Relaxed structures: Fm-3m Ca(111) on P63/mmc Hf2S(10-12)

7 cells of Ca(111) on 2 of Hf2S(10-12), with [1-21] along [1-210]; the film is strained by −1.1% and −4.9% in the plane and +0.5% along its normal. The learned potential PET-MAD placed the film on the substrate, for up to three pairs of terminations. DFT then relaxed up to 6 Å on each side of the interface, with the rest of the substrate held and the rest of the film rigid, and the same atoms of each slab alone.

The interface (Ca28Hf40S20), relaxed in r2SCAN+rVV10:
88
Lattice="-6.7315 0 0 -3.3657 -13.0809 0 0 0 38.4" pbc="T T F"
S -8.42 -9.042 7.446
S -5.055 -9.042 7.446
S -6.735 -2.583 7.416
S -3.369 -2.583 7.416
Hf -5.054 -4.504 7.53
Hf -1.688 -4.504 7.53
Hf -6.743 -7.056 7.667
Hf -3.377 -7.056 7.667
Hf -6.728 -0.231 8.54
Hf -3.362 -0.231 8.54
Hf -6.737 -10.224 9.029
Hf -3.371 -10.224 9.029
Hf -6.732 -3.245 10.01
Hf -3.366 -3.245 10.01
S -6.734 -7.821 10.121
S -3.369 -7.821 10.121
S -5.046 -1.289 10.133
S -1.68 -1.289 10.133
Hf -5.053 -5.801 10.215
Hf -1.687 -5.801 10.215
Hf -8.415 -11.906 10.999
Hf -5.049 -11.906 10.999
Hf -8.416 -8.961 11.744
Hf -5.05 -8.961 11.744
Hf -5.049 -1.981 12.627
Hf -1.683 -1.981 12.627
S -6.731 -13.058 12.715
S -3.366 -13.058 12.715
S -5.049 -6.518 12.715
S -1.683 -6.518 12.715
Hf -6.731 -4.514 12.803
Hf -3.366 -4.514 12.803
Hf -6.731 -10.622 13.673
Hf -3.366 -10.622 13.673
Hf -6.733 -7.688 14.407
Hf -3.359 -7.688 14.402
Hf -6.718 -0.674 15.247
Hf -3.372 -0.675 15.242
S -5.046 -11.756 15.33
S -8.412 -11.747 15.341
S -6.724 -5.217 15.28
S -3.36 -5.215 15.279
Hf -5.043 -3.218 15.367
Hf -1.674 -3.204 15.406
Hf -8.415 -9.367 16.402
Hf -5.042 -9.384 16.366
Hf -5.036 -6.353 16.92
Hf -1.679 -6.297 16.913
Hf -5.045 -12.565 17.767
Hf -8.403 -12.489 17.817
S -5.04 -3.926 17.822
S -1.665 -3.883 17.907
Hf -6.675 -1.956 18.037
Hf -3.393 -1.962 18.028
S -6.705 -10.475 18.189
S -3.378 -10.484 18.195
Hf -6.778 -7.93 18.785
Hf -3.301 -7.934 18.81
Hf -6.682 -5.018 19.448
Hf -3.389 -5.015 19.433
Ca -4.96 -11.207 20.705
Ca -8.341 -10.088 20.816
Ca -4.968 -0.702 20.882
Ca -1.642 -2.379 21.104
Ca -5.079 -7.505 21.63
Ca -1.717 -6.527 21.789
Ca -4.993 -3.953 22.097
Ca -7.015 -11.67 24.309
Ca -3.657 -9.793 24.439
Ca -0.286 -0.478 24.392
Ca -7.257 -4.22 24.768
Ca -7.082 -8.001 24.86
Ca -3.815 -6.071 24.944
Ca -3.703 -2.217 24.857
Ca -9.3 -11.681 27.924
Ca -5.934 -9.812 27.924
Ca -2.568 -7.943 27.924
Ca -5.934 -6.075 27.924
Ca -2.568 -4.206 27.924
Ca -5.934 -2.337 27.924
Ca -2.568 -0.469 27.924
Ca -4.699 -11.68 31.067
Ca -8.064 -9.811 31.067
Ca -4.699 -7.942 31.067
Ca -8.064 -6.074 31.067
Ca -4.699 -4.205 31.067
Ca -1.333 -2.336 31.067
Ca -4.699 -0.468 31.067

The strained slab of Fm-3m Ca(111) alone (Ca28), relaxed in r2SCAN+rVV10:
28
Lattice="-6.7315 0 0 -3.3657 -13.0809 0 0 0 23.04" pbc="T T F"
Ca -4.957 -11.685 6.776
Ca -8.321 -9.816 6.767
Ca -4.949 -7.949 6.759
Ca -1.587 -6.081 6.772
Ca -4.952 -4.209 6.777
Ca -1.584 -2.339 6.773
Ca -4.954 -0.469 6.765
Ca -7.074 -11.68 9.924
Ca -3.704 -9.811 9.923
Ca -7.067 -7.942 9.923
Ca -3.707 -6.077 9.922
Ca -7.075 -4.207 9.929
Ca -3.71 -2.338 9.921
Ca -0.34 -0.47 9.928
Ca -9.22 -11.689 13.137
Ca -5.855 -9.82 13.137
Ca -2.489 -7.951 13.137
Ca -5.855 -6.082 13.137
Ca -2.489 -4.214 13.137
Ca -5.855 -2.345 13.137
Ca -2.489 -0.476 13.137
Ca -4.619 -11.688 16.281
Ca -7.985 -9.819 16.281
Ca -4.619 -7.95 16.281
Ca -7.985 -6.082 16.281
Ca -4.619 -4.213 16.281
Ca -1.254 -2.344 16.281
Ca -4.619 -0.476 16.281

The interface (Ca28Hf40S20), relaxed in r2SCAN+rVV10:
88
Lattice="-6.7315 0 0 -3.3657 -13.0809 0 0 0 38.4" pbc="T T F"
Hf -8.412 -11.511 7.396
Hf -5.047 -11.511 7.396
S -8.421 -9.043 7.974
S -5.055 -9.043 7.974
S -6.735 -2.609 8.024
S -3.369 -2.609 8.024
Hf -5.053 -4.492 8.128
Hf -1.687 -4.492 8.128
Hf -6.741 -7.011 8.282
Hf -3.375 -7.011 8.282
Hf -6.732 -0.199 9.044
Hf -3.366 -0.199 9.044
Hf -6.735 -10.194 9.711
Hf -3.369 -10.194 9.711
Hf -6.733 -3.28 10.605
Hf -3.367 -3.28 10.605
S -6.733 -7.803 10.721
S -3.368 -7.803 10.721
S -5.049 -1.296 10.723
S -1.684 -1.296 10.723
Hf -5.051 -5.811 10.823
Hf -1.686 -5.811 10.823
Hf -8.416 -11.914 11.612
Hf -5.05 -11.914 11.612
Hf -8.414 -8.954 12.356
Hf -5.049 -8.954 12.356
Hf -5.049 -1.981 13.226
Hf -1.683 -1.981 13.226
S -6.731 -13.058 13.314
S -3.366 -13.058 13.314
S -5.049 -6.518 13.314
S -1.683 -6.518 13.314
Hf -6.731 -4.514 13.402
Hf -3.366 -4.514 13.402
Hf -6.731 -10.61 14.275
Hf -3.366 -10.61 14.274
Hf -6.726 -7.662 15.037
Hf -3.365 -7.662 15.032
Hf -6.728 -0.676 15.813
Hf -3.364 -0.676 15.812
S -8.412 -11.767 15.906
S -5.046 -11.752 15.906
S -6.711 -5.202 15.906
S -3.378 -5.202 15.905
Hf -5.045 -3.201 16
Hf -1.678 -3.207 16.032
Hf -8.414 -9.397 16.969
Hf -5.042 -9.376 16.967
Hf -1.678 -6.268 17.538
Hf -5.038 -6.282 17.658
Hf -5.041 -12.553 18.34
Hf -8.407 -12.489 18.367
S -5.045 -3.847 18.486
S -1.681 -3.83 18.589
Hf -6.702 -1.927 18.579
Hf -3.383 -1.924 18.575
S -6.718 -10.523 18.765
S -3.368 -10.518 18.766
Hf -6.836 -7.991 19.252
Hf -3.235 -7.975 19.266
Ca -1.615 -5.455 20.929
Ca -5.051 -10.939 21.164
Ca -4.973 -3.986 21.173
Ca -1.675 -1.616 21.433
Ca -8.431 -9.747 21.465
Ca -5.038 -0.431 21.473
Ca -5.024 -7.417 21.978
Ca -7.09 -3.731 24.466
Ca -7.102 -11.253 24.638
Ca -3.762 -13.038 24.661
Ca -7.28 -7.467 24.671
Ca -3.762 -1.894 24.702
Ca -3.809 -9.39 24.771
Ca -3.757 -5.536 24.757
Ca -5.964 -13.074 27.876
Ca -9.33 -11.206 27.876
Ca -5.964 -9.337 27.876
Ca -2.599 -7.468 27.876
Ca -5.964 -5.599 27.876
Ca -2.599 -3.731 27.876
Ca -5.964 -1.862 27.876
Ca -8.095 -13.073 31.02
Ca -4.729 -11.205 31.02
Ca -8.095 -9.336 31.02
Ca -4.729 -7.467 31.02
Ca -8.095 -5.599 31.02
Ca -4.729 -3.73 31.02
Ca -1.363 -1.861 31.02

The interface (Ca28Hf40S20), relaxed in r2SCAN+rVV10:
88
Lattice="-6.7315 0 0 -3.3657 -13.0809 0 0 0 38.4" pbc="T T F"
Hf -5.053 -1.273 7.23
Hf -1.687 -1.273 7.23
Hf -8.409 -11.569 7.984
Hf -5.043 -11.569 7.984
S -8.421 -9.072 8.582
S -5.056 -9.072 8.582
S -6.737 -2.565 8.693
S -3.371 -2.565 8.693
Hf -5.055 -4.548 8.764
Hf -1.689 -4.548 8.764
Hf -6.742 -7.05 8.901
Hf -3.377 -7.05 8.901
Hf -6.731 -0.173 9.73
Hf -3.366 -0.173 9.73
Hf -6.735 -10.196 10.339
Hf -3.369 -10.196 10.339
Hf -6.734 -3.281 11.246
Hf -3.368 -3.281 11.246
S -6.734 -7.817 11.353
S -3.368 -7.817 11.353
S -5.05 -1.295 11.383
S -1.684 -1.295 11.383
Hf -5.053 -5.82 11.451
Hf -1.687 -5.82 11.451
Hf -8.415 -11.904 12.268
Hf -5.049 -11.904 12.268
Hf -8.414 -8.954 13
Hf -5.049 -8.954 13
Hf -5.049 -1.981 13.869
Hf -1.683 -1.981 13.869
S -6.731 -13.058 13.957
S -3.366 -13.058 13.957
S -5.049 -6.518 13.957
S -1.683 -6.518 13.957
Hf -6.731 -4.514 14.045
Hf -3.366 -4.514 14.045
Hf -6.733 -10.62 14.922
Hf -3.366 -10.615 14.919
Hf -6.733 -7.657 15.637
Hf -3.367 -7.66 15.654
Hf -6.732 -0.693 16.431
Hf -3.366 -0.693 16.441
S -8.421 -11.754 16.562
S -5.045 -11.752 16.559
S -6.734 -5.226 16.563
S -3.37 -5.249 16.591
Hf -5.042 -3.261 16.665
Hf -1.695 -3.262 16.666
Hf -8.396 -9.341 17.593
Hf -5.068 -9.341 17.593
Hf -5.099 -6.355 18.216
Hf -1.641 -6.355 18.209
Hf -8.449 -12.54 19.03
Hf -5.019 -12.541 19.021
Hf -6.741 -1.998 19.067
S -6.733 -10.612 19.195
S -5.041 -3.93 19.241
S -1.707 -3.93 19.241
Hf -3.375 -1.923 19.163
S -3.367 -10.423 19.286
Ca -3.357 -7.836 20.688
Ca -6.733 -8.72 21.041
Ca -6.737 -5.196 21.139
Ca -3.375 -4.166 21.538
Ca -6.714 -13.026 21.913
Ca -3.371 -11.103 21.948
Ca -6.676 -1.45 22.016
Ca -5.176 -7.398 24.41
Ca -1.864 -5.577 24.725
Ca -8.605 -9.237 24.757
Ca -5.357 -3.685 24.839
Ca -5.395 -11.132 24.931
Ca -2.081 -1.856 24.931
Ca -8.797 -12.983 25.083
Ca -4.15 -13.029 28.048
Ca -7.516 -11.16 28.048
Ca -4.15 -9.291 28.048
Ca -7.516 -7.423 28.048
Ca -4.15 -5.554 28.048
Ca -7.516 -3.685 28.048
Ca -4.15 -1.817 28.048
Ca -6.28 -13.028 31.191
Ca -2.914 -11.159 31.191
Ca -6.28 -9.291 31.191
Ca -2.914 -7.422 31.191
Ca -6.28 -5.553 31.191
Ca -2.914 -3.684 31.191
Ca -6.28 -1.816 31.191
